Relaxed crystal structures

Mg2IrH7 (Fm-3m), relaxed in PBE:
{"group": "Fm-3m", "cell": {"a": 6.678}, "sites": [["Ir", "4a", 0, 0, 0], ["Mg", "8c", 0.25, 0.25, 0.25], ["H", "24e", 0.2568, 0, 0], ["H", "4b", 0.5, 0.5, 0.5]]}

Mg2MnH7 (C2/c), relaxed in PBE:
{"group": "C2/c", "cell": {"a": 8.233, "b": 4.674, "c": 8.21, "beta": 110.9}, "sites": [["Mn", "4e", 0, 0.2634, 0.25], ["Mg", "8f", 0.1313, 0.7793, 0.1248], ["H", "4e", 0, 0.5899, 0.25], ["H", "8f", 0.144, 0.4047, 0.4093], ["H", "8f", 0.1029, 0.998, 0.3611], ["H", "8f", 0.1291, 0.2646, 0.1398]]}

Mg2OsH6 (Fm-3m), relaxed in PBE:
{"group": "Fm-3m", "cell": {"a": 6.68}, "sites": [["Os", "4a", 0, 0, 0], ["Mg", "8c", 0.25, 0.25, 0.25], ["H", "24e", 0.254, 0, 0]]}

Mg2MnH7 (Fmm2), relaxed in PBE:
{"group": "Fmm2", "cell": {"a": 6.823, "b": 6.63, "c": 6.533}, "sites": [["Mn", "4a", 0, 0, 0], ["Mg", "8b", 0.25, 0.25, 0.2526], ["H", "4a", 0, 0, 0.2452], ["H", "8c", 0, 0.233, 0.0503], ["H", "8c", 0, 0.1173, 0.798], ["H", "8d", 0.238, 0, 0.0036]]}

Mg2MnH7 (Cmcm), relaxed in PBE:
{"group": "Cmcm", "cell": {"a": 6.807, "b": 6.517, "c": 6.616}, "sites": [["Mn", "4c", 0, 0.2467, 0.25], ["Mg", "8e", 0.2661, 0, 0], ["H", "4c", 0, 0.4918, 0.25], ["H", "8f", 0, 0.2961, 0.0154], ["H", "8f", 0, 0.0423, 0.1343], ["H", "8g", 0.2383, 0.2504, 0.25]]}
